Relaxed structures from a DFT study of a neutral As atom on Ge's site in clean Ge(111)-2×2 with adatoms

They can include metastable forms and reference structures, such as a clean host or a free molecule. Learned potentials proposed many of the starting structures, and made any amorphous part.

A slab (AsGe122H12, net moment 1 μB), relaxed in r2SCAN+rVV10 with the first 36 atoms held:
135
Lattice="13.8573 0 0 6.9286 12.0007 0 0 0 30" pbc="T T F"
H 4.619 0 6
H 11.548 0 6
H 1.155 2 6
H 8.083 2 6
H 4.619 4 6
H 11.548 4 6
H 8.083 6 6
H 15.012 6 6
H 4.619 8.001 6
H 11.548 8.001 6
H 8.083 10.001 6
H 15.012 10.001 6
Ge 4.619 0 7.54
Ge 11.548 0 7.54
Ge 1.155 2 7.54
Ge 8.083 2 7.54
Ge 4.619 4 7.54
Ge 11.548 4 7.54
Ge 8.083 6 7.54
Ge 15.012 6 7.54
Ge 4.619 8.001 7.54
Ge 11.548 8.001 7.54
Ge 8.083 10.001 7.54
Ge 15.012 10.001 7.54
Ge 0 0 8.357
Ge 6.929 0 8.357
Ge 3.464 2 8.357
Ge 10.393 2 8.357
Ge 6.929 4 8.357
Ge 13.857 4 8.357
Ge 3.464 6 8.357
Ge 10.393 6 8.357
Ge 6.929 8.001 8.357
Ge 13.857 8.001 8.357
Ge 10.393 10.001 8.357
Ge 17.322 10.001 8.357
Ge 0.005 0.008 10.792
Ge 3.45 2.001 10.79
Ge 10.393 2.001 10.805
Ge 6.932 4.009 10.792
Ge 13.862 3.994 10.792
Ge 3.464 6.001 10.806
Ge 10.384 6.002 10.792
Ge 6.935 7.989 10.79
Ge 13.864 8.013 10.79
Ge 10.393 10.001 10.806
Ge 17.312 10 10.792
Ge 13.86 11.993 10.792
Ge 2.309 0.001 11.631
Ge 5.768 2 11.554
Ge 12.706 2 11.627
Ge 2.309 3.999 11.631
Ge 9.237 4.002 11.627
Ge 5.775 6 11.632
Ge 12.706 6.005 11.554
Ge 9.238 7.999 11.632
Ge 16.167 8.002 11.631
Ge 5.777 9.995 11.554
Ge 12.704 10.001 11.631
Ge 16.165 11.998 11.627
Ge 5.764 2 13.976
Ge 12.708 6.009 13.976
Ge 5.779 9.992 13.976
Ge 2.305 0.007 14.09
Ge 12.712 2 14.084
Ge 2.305 3.993 14.091
Ge 9.234 4.008 14.083
Ge 5.782 6 14.091
Ge 9.234 7.993 14.091
Ge 16.163 8.008 14.09
Ge 12.711 10.001 14.091
Ge 16.162 11.993 14.084
Ge 8.039 1.999 14.838
Ge 11.571 4.038 14.838
Ge 18.499 11.961 14.837
Ge 4.636 0.028 14.862
Ge 1.154 1.999 14.948
Ge 4.636 3.971 14.862
Ge 8.085 5.998 14.949
Ge 14.98 6 14.862
Ge 4.636 8.028 14.862
Ge 11.565 7.971 14.862
Ge 8.051 10 14.862
Ge 15.013 10.001 14.948
Ge 4.666 0.076 17.319
Ge 7.989 2.001 17.286
Ge 4.667 3.923 17.319
Ge 11.594 4.082 17.286
Ge 14.922 5.998 17.319
Ge 11.59 7.92 17.319
Ge 18.518 8.081 17.319
Ge 7.993 10.005 17.319
Ge 18.523 11.92 17.285
Ge 1.155 2.001 17.425
Ge 8.083 6.001 17.426
Ge 15.012 10.001 17.425
Ge 10.394 1.999 17.612
Ge 3.465 5.999 17.743
Ge 10.394 9.999 17.743
Ge 13.853 0.01 18.278
Ge 3.459 1.999 18.277
Ge 6.939 4.001 18.278
Ge 13.854 3.99 18.277
Ge 10.387 5.991 18.278
Ge 6.931 7.996 18.276
Ge 13.86 8.005 18.277
Ge 17.315 10.009 18.278
Ge 13.868 11.999 18.278
Ge 10.386 2.011 20.008
Ge 17.314 6.014 20.138
Ge 10.385 10.014 20.138
Ge 6.851 0.161 20.787
Ge 3.626 2.008 20.779
Ge 6.847 3.846 20.788
Ge 13.756 4.148 20.787
Ge 10.567 5.994 20.787
Ge 13.77 7.864 20.779
Ge 6.846 8.144 20.779
Ge 17.496 10.022 20.788
Ge 20.68 11.861 20.788
Ge 9.331 0.166 21.237
Ge 12.512 2.003 21.237
Ge 9.327 3.846 21.239
Ge 16.211 4.096 21.302
Ge 5.669 5.997 21.302
Ge 16.219 7.925 21.306
Ge 9.294 8.089 21.302
Ge 12.598 10.01 21.302
Ge 9.278 11.918 21.306
Ge 5.764 2.001 22.043
Ge 12.706 6.009 22.043
Ge 5.778 9.994 22.044
Ge 17.32 6.003 22.733
Ge 10.391 10.003 22.733
As 10.39 2.005 22.796

A slab (AsGe122H12, net moment 1 μB), relaxed in r2SCAN+rVV10 with the first 36 atoms held:
135
Lattice="13.8573 0 0 6.9286 12.0007 0 0 0 30" pbc="T T F"
H 4.619 0 6
H 11.548 0 6
H 1.155 2 6
H 8.083 2 6
H 4.619 4 6
H 11.548 4 6
H 8.083 6 6
H 15.012 6 6
H 4.619 8.001 6
H 11.548 8.001 6
H 8.083 10.001 6
H 15.012 10.001 6
Ge 4.619 0 7.54
Ge 11.548 0 7.54
Ge 1.155 2 7.54
Ge 8.083 2 7.54
Ge 4.619 4 7.54
Ge 11.548 4 7.54
Ge 8.083 6 7.54
Ge 15.012 6 7.54
Ge 4.619 8.001 7.54
Ge 11.548 8.001 7.54
Ge 8.083 10.001 7.54
Ge 15.012 10.001 7.54
Ge 0 0 8.357
Ge 6.929 0 8.357
Ge 3.464 2 8.357
Ge 10.393 2 8.357
Ge 6.929 4 8.357
Ge 13.857 4 8.357
Ge 3.464 6 8.357
Ge 10.393 6 8.357
Ge 6.929 8.001 8.357
Ge 13.857 8.001 8.357
Ge 10.393 10.001 8.357
Ge 17.322 10.001 8.357
Ge 0.004 0.009 10.792
Ge 3.454 2.001 10.791
Ge 10.393 2 10.805
Ge 6.933 4.009 10.791
Ge 13.861 3.993 10.792
Ge 10.383 6.001 10.791
Ge 17.32 6.001 10.804
Ge 6.932 7.995 10.792
Ge 13.861 8.009 10.791
Ge 10.393 10.002 10.804
Ge 17.312 10.001 10.792
Ge 13.862 11.994 10.792
Ge 2.309 0.002 11.627
Ge 5.773 2 11.56
Ge 12.705 1.999 11.629
Ge 2.308 3.999 11.627
Ge 9.238 4.001 11.627
Ge 5.775 6 11.625
Ge 12.703 6.001 11.56
Ge 9.237 7.999 11.625
Ge 16.166 8.002 11.627
Ge 12.705 10.001 11.627
Ge 19.63 10.002 11.565
Ge 16.166 11.998 11.629
Ge 5.776 1.999 13.985
Ge 12.702 5.998 13.985
Ge 19.628 10.006 13.991
Ge 2.306 0.008 14.085
Ge 12.711 1.998 14.087
Ge 2.304 3.992 14.085
Ge 9.236 4.005 14.084
Ge 5.781 6.001 14.082
Ge 9.234 7.995 14.082
Ge 16.161 8.008 14.085
Ge 12.712 10.001 14.085
Ge 16.164 11.992 14.087
Ge 4.636 0.027 14.856
Ge 1.156 1.999 14.945
Ge 8.052 1.997 14.856
Ge 4.635 3.971 14.852
Ge 11.566 4.026 14.856
Ge 8.084 6 14.932
Ge 14.98 5.999 14.856
Ge 4.635 8.028 14.855
Ge 11.565 7.972 14.853
Ge 8.051 10.001 14.855
Ge 15.012 9.999 14.945
Ge 18.491 11.976 14.87
Ge 4.666 0.076 17.311
Ge 8.007 1.991 17.305
Ge 4.659 3.924 17.307
Ge 11.594 4.062 17.305
Ge 14.922 5.998 17.311
Ge 11.593 7.928 17.307
Ge 18.517 8.08 17.309
Ge 7.994 10.005 17.309
Ge 18.512 11.94 17.324
Ge 1.155 2 17.421
Ge 8.079 6.007 17.404
Ge 15.012 10 17.421
Ge 3.464 6.001 17.734
Ge 10.392 10.001 17.735
Ge 10.389 2.008 17.79
Ge 6.938 4.003 18.236
Ge 10.386 5.993 18.236
Ge 13.859 0.006 18.272
Ge 3.46 1.998 18.271
Ge 13.861 3.992 18.272
Ge 6.93 7.997 18.262
Ge 13.861 8.003 18.271
Ge 17.315 10.002 18.272
Ge 13.862 11.993 18.272
Ge 3.466 6.003 20.129
Ge 10.39 10.001 20.13
Ge 10.396 1.993 20.184
Ge 6.831 3.849 20.725
Ge 10.572 6.01 20.725
Ge 6.86 0.136 20.772
Ge 3.641 2.01 20.774
Ge 13.773 4.128 20.771
Ge 13.76 7.852 20.774
Ge 6.842 8.151 20.762
Ge 17.479 10.024 20.77
Ge 20.686 11.876 20.77
Ge 2.364 4.094 21.298
Ge 5.674 6.004 21.296
Ge 16.219 7.914 21.296
Ge 9.285 8.089 21.296
Ge 12.594 10.001 21.299
Ge 9.287 11.912 21.296
Ge 9.288 0.107 21.378
Ge 12.585 2.01 21.378
As 9.304 3.886 21.372
Ge 5.799 1.995 22.025
Ge 12.694 5.976 22.025
Ge 19.629 10.004 22.019
Ge 3.466 6.001 22.73
Ge 10.391 9.999 22.731
Ge 10.426 1.943 22.933

A slab (AsGe122H12, net moment 1 μB), relaxed in r2SCAN+rVV10 with the first 36 atoms held:
135
Lattice="13.8573 0 0 6.9286 12.0007 0 0 0 30" pbc="T T F"
H 4.619 0 6
H 11.548 0 6
H 1.155 2 6
H 8.083 2 6
H 4.619 4 6
H 11.548 4 6
H 8.083 6 6
H 15.012 6 6
H 4.619 8.001 6
H 11.548 8.001 6
H 8.083 10.001 6
H 15.012 10.001 6
Ge 4.619 0 7.54
Ge 11.548 0 7.54
Ge 1.155 2 7.54
Ge 8.083 2 7.54
Ge 4.619 4 7.54
Ge 11.548 4 7.54
Ge 8.083 6 7.54
Ge 15.012 6 7.54
Ge 4.619 8.001 7.54
Ge 11.548 8.001 7.54
Ge 8.083 10.001 7.54
Ge 15.012 10.001 7.54
Ge 0 0 8.357
Ge 6.929 0 8.357
Ge 3.464 2 8.357
Ge 10.393 2 8.357
Ge 6.929 4 8.357
Ge 13.857 4 8.357
Ge 3.464 6 8.357
Ge 10.393 6 8.357
Ge 6.929 8.001 8.357
Ge 13.857 8.001 8.357
Ge 10.393 10.001 8.357
Ge 17.322 10.001 8.357
Ge 13.86 0.009 10.791
Ge 3.453 2.002 10.792
Ge 10.393 2.001 10.805
Ge 6.933 4.011 10.792
Ge 13.861 3.994 10.792
Ge 3.464 6.001 10.805
Ge 10.384 6.002 10.791
Ge 6.933 7.994 10.792
Ge 13.863 8.008 10.792
Ge 10.393 10.001 10.805
Ge 17.312 10 10.792
Ge 13.862 11.993 10.791
Ge 2.307 0.001 11.625
Ge 5.774 2 11.556
Ge 12.704 2 11.629
Ge 9.238 4.003 11.625
Ge 16.164 4 11.628
Ge 5.775 6.002 11.628
Ge 12.702 6 11.563
Ge 9.237 7.999 11.629
Ge 16.167 8.001 11.631
Ge 5.774 10.001 11.563
Ge 12.705 9.999 11.626
Ge 16.167 11.998 11.626
Ge 5.772 2.003 13.98
Ge 12.706 6 13.989
Ge 5.772 9.997 13.989
Ge 2.301 0.006 14.082
Ge 12.711 1.999 14.087
Ge 9.237 4.011 14.082
Ge 16.16 3.997 14.085
Ge 5.78 6.004 14.085
Ge 9.234 7.993 14.087
Ge 16.165 8.004 14.089
Ge 12.713 9.997 14.084
Ge 16.165 11.99 14.084
Ge 4.634 0.026 14.84
Ge 8.054 2 14.84
Ge 4.635 3.973 14.848
Ge 1.156 2.001 14.941
Ge 11.566 4.027 14.859
Ge 8.082 5.999 14.941
Ge 14.978 6 14.868
Ge 4.636 8.03 14.868
Ge 11.564 7.97 14.86
Ge 8.051 9.998 14.859
Ge 15.014 9.997 14.942
Ge 18.495 11.971 14.86
Ge 4.653 0.069 17.291
Ge 8.007 2.005 17.291
Ge 4.649 3.948 17.293
Ge 11.6 4.076 17.316
Ge 14.938 6.002 17.319
Ge 11.598 7.921 17.317
Ge 18.512 8.065 17.319
Ge 7.991 9.993 17.316
Ge 18.521 11.918 17.317
Ge 15.005 2.003 17.416
Ge 8.084 6.008 17.416
Ge 15.02 9.987 17.417
Ge 10.401 1.998 17.732
Ge 10.391 9.992 17.732
Ge 17.32 6.004 17.8
Ge 3.465 2.005 18.228
Ge 6.925 4.002 18.228
Ge 13.86 11.996 18.212
Ge 0.008 0.004 18.27
Ge 13.867 3.998 18.282
Ge 10.386 5.996 18.27
Ge 6.925 7.991 18.282
Ge 13.863 8.001 18.284
Ge 17.318 9.996 18.284
Ge 10.4 2.006 20.13
Ge 10.384 9.998 20.13
Ge 17.317 6.009 20.187
Ge 6.882 0.081 20.707
Ge 3.543 2.033 20.723
Ge 6.861 3.948 20.723
Ge 13.815 4.143 20.785
Ge 10.559 6 20.774
Ge 13.808 7.86 20.786
Ge 6.827 8.108 20.785
Ge 17.468 9.973 20.786
Ge 6.846 11.857 20.774
Ge 9.315 0.097 21.312
Ge 12.606 2.007 21.283
Ge 9.297 3.897 21.314
Ge 9.281 8.088 21.283
Ge 12.58 9.983 21.312
Ge 9.299 11.898 21.314
Ge 16.246 4.144 21.416
Ge 5.61 6.004 21.416
Ge 16.238 7.877 21.398
As 5.774 2.001 21.763
Ge 12.71 5.997 22.023
Ge 5.773 9.993 22.023
Ge 10.401 2 22.743
Ge 10.389 9.993 22.744
Ge 17.318 6.006 22.972

A slab (AsGe122H12, net moment 1 μB), relaxed in r2SCAN+rVV10 with the first 36 atoms held:
135
Lattice="13.8573 0 0 6.9286 12.0007 0 0 0 30" pbc="T T F"
H 4.619 0 6
H 11.548 0 6
H 1.155 2 6
H 8.083 2 6
H 4.619 4 6
H 11.548 4 6
H 8.083 6 6
H 15.012 6 6
H 4.619 8.001 6
H 11.548 8.001 6
H 8.083 10.001 6
H 15.012 10.001 6
Ge 4.619 0 7.54
Ge 11.548 0 7.54
Ge 1.155 2 7.54
Ge 8.083 2 7.54
Ge 4.619 4 7.54
Ge 11.548 4 7.54
Ge 8.083 6 7.54
Ge 15.012 6 7.54
Ge 4.619 8.001 7.54
Ge 11.548 8.001 7.54
Ge 8.083 10.001 7.54
Ge 15.012 10.001 7.54
Ge 0 0 8.357
Ge 6.929 0 8.357
Ge 3.464 2 8.357
Ge 10.393 2 8.357
Ge 6.929 4 8.357
Ge 13.857 4 8.357
Ge 3.464 6 8.357
Ge 10.393 6 8.357
Ge 6.929 8.001 8.357
Ge 13.857 8.001 8.357
Ge 10.393 10.001 8.357
Ge 17.322 10.001 8.357
Ge 0.005 0.008 10.792
Ge 3.454 2.001 10.791
Ge 10.393 2 10.804
Ge 6.933 4.009 10.792
Ge 13.862 3.993 10.792
Ge 3.464 6.001 10.804
Ge 10.383 6.001 10.792
Ge 6.933 7.993 10.792
Ge 13.862 8.009 10.792
Ge 10.393 10.001 10.804
Ge 17.312 10.001 10.792
Ge 13.861 11.993 10.792
Ge 2.309 0.001 11.628
Ge 5.773 2 11.561
Ge 12.705 2 11.627
Ge 2.309 3.999 11.628
Ge 9.237 4.001 11.626
Ge 5.775 6 11.628
Ge 12.703 6.001 11.561
Ge 9.237 7.999 11.628
Ge 16.166 8.001 11.628
Ge 5.774 10 11.561
Ge 12.704 10 11.628
Ge 16.166 11.999 11.627
Ge 5.775 1.999 13.986
Ge 12.702 5.999 13.986
Ge 5.774 10.001 13.987
Ge 2.306 0.007 14.085
Ge 12.712 2 14.084
Ge 2.306 3.993 14.086
Ge 9.234 4.008 14.083
Ge 5.782 6.001 14.086
Ge 9.234 7.994 14.086
Ge 16.162 8.007 14.085
Ge 12.711 10 14.086
Ge 16.163 11.993 14.084
Ge 4.637 0.027 14.858
Ge 1.156 1.999 14.942
Ge 8.052 1.999 14.853
Ge 4.637 3.971 14.858
Ge 11.564 4.027 14.853
Ge 8.084 6 14.941
Ge 14.98 5.998 14.858
Ge 4.635 8.028 14.858
Ge 11.564 7.971 14.858
Ge 8.051 10.001 14.858
Ge 15.012 9.999 14.942
Ge 18.493 11.972 14.854
Ge 4.666 0.077 17.314
Ge 7.999 2 17.304
Ge 4.666 3.923 17.314
Ge 11.59 4.073 17.304
Ge 14.922 5.999 17.314
Ge 11.591 7.921 17.313
Ge 18.519 8.079 17.314
Ge 7.994 10.003 17.314
Ge 18.519 11.927 17.305
Ge 1.158 2 17.415
Ge 8.082 6.002 17.414
Ge 15.011 9.998 17.415
Ge 10.394 1.999 17.736
Ge 3.465 5.998 17.735
Ge 10.394 9.999 17.736
Ge 13.86 0.01 18.269
Ge 3.459 1.999 18.272
Ge 6.937 4.006 18.267
Ge 13.86 3.989 18.267
Ge 10.384 5.996 18.267
Ge 6.932 7.995 18.271
Ge 13.861 8.005 18.272
Ge 17.312 10.004 18.269
Ge 13.866 11.993 18.268
Ge 17.316 6.009 20.13
Ge 10.388 10.011 20.131
As 10.39 2.004 20.155
Ge 6.863 0.156 20.765
Ge 3.629 2.006 20.775
Ge 6.86 3.847 20.765
Ge 13.755 4.135 20.765
Ge 10.56 5.984 20.764
Ge 13.77 7.861 20.774
Ge 6.846 8.143 20.773
Ge 17.489 10.027 20.767
Ge 20.679 11.869 20.766
Ge 16.208 4.093 21.29
Ge 5.673 5.991 21.288
Ge 16.222 7.925 21.293
Ge 9.296 8.083 21.289
Ge 12.601 10.011 21.291
Ge 9.276 11.915 21.294
Ge 9.313 0.132 21.414
Ge 12.551 2.001 21.414
Ge 9.312 3.874 21.415
Ge 5.777 1.999 22.018
Ge 12.701 5.998 22.018
Ge 5.774 10.001 22.019
Ge 3.464 6.002 22.724
Ge 10.392 10.001 22.725
Ge 10.391 2.003 22.976

A slab (AsGe122H12, net moment 1 μB), relaxed in r2SCAN+rVV10 with the first 36 atoms held:
135
Lattice="13.8573 0 0 6.9286 12.0007 0 0 0 30" pbc="T T F"
H 4.619 0 6
H 11.548 0 6
H 1.155 2 6
H 8.083 2 6
H 4.619 4 6
H 11.548 4 6
H 8.083 6 6
H 15.012 6 6
H 4.619 8.001 6
H 11.548 8.001 6
H 8.083 10.001 6
H 15.012 10.001 6
Ge 4.619 0 7.54
Ge 11.548 0 7.54
Ge 1.155 2 7.54
Ge 8.083 2 7.54
Ge 4.619 4 7.54
Ge 11.548 4 7.54
Ge 8.083 6 7.54
Ge 15.012 6 7.54
Ge 4.619 8.001 7.54
Ge 11.548 8.001 7.54
Ge 8.083 10.001 7.54
Ge 15.012 10.001 7.54
Ge 0 0 8.357
Ge 6.929 0 8.357
Ge 3.464 2 8.357
Ge 10.393 2 8.357
Ge 6.929 4 8.357
Ge 13.857 4 8.357
Ge 3.464 6 8.357
Ge 10.393 6 8.357
Ge 6.929 8.001 8.357
Ge 13.857 8.001 8.357
Ge 10.393 10.001 8.357
Ge 17.322 10.001 8.357
Ge 0.004 0.009 10.791
Ge 3.454 2.002 10.791
Ge 10.393 2 10.805
Ge 6.932 4.01 10.791
Ge 13.862 3.993 10.792
Ge 3.463 6.001 10.805
Ge 10.384 6.001 10.791
Ge 6.932 7.993 10.792
Ge 13.863 8.009 10.792
Ge 10.393 10.001 10.805
Ge 17.312 10 10.792
Ge 13.862 11.993 10.791
Ge 2.309 0.002 11.626
Ge 5.774 2 11.557
Ge 12.705 2 11.628
Ge 2.309 3.999 11.631
Ge 9.237 4.002 11.625
Ge 5.775 6.001 11.629
Ge 12.702 6 11.561
Ge 9.237 7.999 11.628
Ge 16.166 8.001 11.63
Ge 5.774 10.001 11.561
Ge 12.705 10 11.627
Ge 16.166 11.999 11.629
Ge 5.771 2.001 13.981
Ge 12.707 6 13.986
Ge 5.774 9.996 13.985
Ge 2.304 0.008 14.082
Ge 12.713 1.998 14.086
Ge 9.236 4.008 14.082
Ge 16.162 3.995 14.089
Ge 5.778 6.002 14.086
Ge 9.236 7.995 14.086
Ge 16.164 8.005 14.087
Ge 12.714 10 14.084
Ge 16.164 11.99 14.087
Ge 4.635 0.027 14.849
Ge 8.05 2 14.847
Ge 1.157 2 14.946
Ge 4.638 3.97 14.858
Ge 11.566 4.027 14.854
Ge 8.082 5.999 14.934
Ge 14.978 6 14.865
Ge 4.635 8.03 14.864
Ge 11.567 7.971 14.856
Ge 8.052 10.002 14.856
Ge 15.014 9.997 14.945
Ge 18.496 11.969 14.856
Ge 4.658 0.077 17.301
Ge 8.006 1.981 17.303
Ge 4.629 3.936 17.31
Ge 11.6 4.073 17.309
Ge 14.934 6.001 17.315
Ge 11.603 7.929 17.31
Ge 18.51 8.064 17.313
Ge 7.997 10.003 17.311
Ge 18.524 11.91 17.312
Ge 15.011 2.004 17.421
Ge 8.095 6.027 17.41
Ge 15.018 9.992 17.42
Ge 10.404 1.99 17.72
Ge 10.395 9.997 17.732
Ge 17.314 6.004 17.796
Ge 6.931 4.012 18.191
Ge 0.007 0.008 18.274
Ge 3.456 1.994 18.272
Ge 13.864 3.997 18.278
Ge 10.395 6 18.257
Ge 6.925 8.003 18.269
Ge 13.866 8.002 18.283
Ge 17.318 9.992 18.284
Ge 13.855 11.984 18.253
Ge 10.399 1.998 20.116
Ge 10.4 10.029 20.128
Ge 3.47 6.006 20.182
Ge 6.854 0.142 20.746
As 6.873 3.943 20.698
Ge 3.61 2.041 20.765
Ge 13.803 4.153 20.778
Ge 10.568 6.047 20.754
Ge 13.806 7.855 20.785
Ge 6.859 8.136 20.763
Ge 17.479 9.968 20.787
Ge 20.7 11.855 20.78
Ge 9.293 0.075 21.273
Ge 12.594 2.017 21.289
Ge 9.332 3.92 21.288
Ge 9.298 8.122 21.294
Ge 12.607 10.001 21.293
Ge 9.303 11.929 21.301
Ge 16.234 4.12 21.373
Ge 5.63 6.039 21.407
Ge 16.248 7.87 21.407
Ge 5.799 2.043 21.97
Ge 12.704 5.996 22.027
Ge 5.776 9.985 22.029
Ge 10.366 1.969 22.731
Ge 10.407 10.016 22.732
Ge 3.439 5.956 22.957

A slab (AsGe122H12, net moment 1 μB), relaxed in r2SCAN+rVV10 with the first 36 atoms held:
135
Lattice="13.8573 0 0 6.9286 12.0007 0 0 0 30" pbc="T T F"
H 4.619 0 6
H 11.548 0 6
H 1.155 2 6
H 8.083 2 6
H 4.619 4 6
H 11.548 4 6
H 8.083 6 6
H 15.012 6 6
H 4.619 8.001 6
H 11.548 8.001 6
H 8.083 10.001 6
H 15.012 10.001 6
Ge 4.619 0 7.54
Ge 11.548 0 7.54
Ge 1.155 2 7.54
Ge 8.083 2 7.54
Ge 4.619 4 7.54
Ge 11.548 4 7.54
Ge 8.083 6 7.54
Ge 15.012 6 7.54
Ge 4.619 8.001 7.54
Ge 11.548 8.001 7.54
Ge 8.083 10.001 7.54
Ge 15.012 10.001 7.54
Ge 0 0 8.357
Ge 6.929 0 8.357
Ge 3.464 2 8.357
Ge 10.393 2 8.357
Ge 6.929 4 8.357
Ge 13.857 4 8.357
Ge 3.464 6 8.357
Ge 10.393 6 8.357
Ge 6.929 8.001 8.357
Ge 13.857 8.001 8.357
Ge 10.393 10.001 8.357
Ge 17.322 10.001 8.357
Ge 0.006 0.008 10.791
Ge 3.454 2.001 10.792
Ge 10.393 2.001 10.804
Ge 6.932 4.01 10.791
Ge 13.863 3.994 10.791
Ge 3.464 6.001 10.805
Ge 10.383 6.003 10.791
Ge 6.933 7.993 10.792
Ge 13.862 8.009 10.792
Ge 10.393 10.001 10.805
Ge 17.312 10 10.791
Ge 13.86 11.993 10.791
Ge 2.31 0.001 11.629
Ge 5.774 2 11.561
Ge 12.705 2 11.625
Ge 2.309 3.999 11.629
Ge 9.237 4.002 11.624
Ge 5.775 6.001 11.629
Ge 12.703 6.001 11.561
Ge 9.237 8 11.629
Ge 16.166 8.001 11.629
Ge 5.774 10.001 11.561
Ge 12.704 10 11.629
Ge 16.165 11.998 11.625
Ge 5.771 2 13.986
Ge 12.704 6.003 13.986
Ge 5.776 9.998 13.986
Ge 2.306 0.007 14.086
Ge 12.718 2 14.082
Ge 2.307 3.993 14.087
Ge 9.23 4.014 14.081
Ge 5.782 6.001 14.087
Ge 9.234 7.994 14.087
Ge 16.162 8.007 14.086
Ge 12.71 10 14.087
Ge 16.159 11.987 14.082
Ge 8.055 1.999 14.841
Ge 11.563 4.025 14.841
Ge 18.491 11.975 14.842
Ge 4.637 0.026 14.861
Ge 1.159 1.999 14.947
Ge 4.637 3.972 14.861
Ge 8.082 6.003 14.947
Ge 14.98 5.998 14.861
Ge 4.634 8.028 14.861
Ge 11.563 7.971 14.861
Ge 8.052 10.001 14.861
Ge 15.011 9.996 14.947
Ge 4.671 0.08 17.315
Ge 7.964 2 17.291
Ge 4.672 3.92 17.315
Ge 11.607 4.104 17.291
Ge 14.916 5.995 17.315
Ge 11.591 7.914 17.315
Ge 18.519 8.087 17.315
Ge 7.988 10.007 17.315
Ge 18.536 11.897 17.292
Ge 1.161 2 17.42
Ge 8.08 6.005 17.42
Ge 15.009 9.996 17.42
As 10.393 1.999 17.743
Ge 3.465 5.999 17.742
Ge 10.394 9.999 17.742
Ge 0.01 0.018 18.301
Ge 3.462 1.999 18.281
Ge 6.94 4.017 18.299
Ge 13.868 3.982 18.299
Ge 10.373 5.999 18.299
Ge 6.93 7.998 18.28
Ge 13.859 8.002 18.281
Ge 17.301 10 18.301
Ge 13.868 11.982 18.299
Ge 10.388 2.008 20.143
Ge 17.315 6.012 20.133
Ge 10.386 10.012 20.133
Ge 6.873 0.149 20.799
Ge 3.632 2.007 20.783
Ge 6.869 3.856 20.799
Ge 13.756 4.123 20.799
Ge 10.547 5.98 20.799
Ge 13.768 7.859 20.783
Ge 6.844 8.147 20.783
Ge 17.476 10.033 20.801
Ge 20.681 11.883 20.801
Ge 16.211 4.095 21.293
Ge 5.67 5.996 21.292
Ge 16.219 7.923 21.297
Ge 9.294 8.088 21.292
Ge 12.599 10.009 21.293
Ge 9.279 11.917 21.297
Ge 9.318 0.142 21.357
Ge 12.539 2.002 21.357
Ge 9.315 3.868 21.358
Ge 5.776 2.001 22.029
Ge 12.701 5.999 22.029
Ge 19.63 10.002 22.03
Ge 17.32 6.002 22.722
Ge 10.392 10.002 22.722
Ge 10.391 2.004 22.928
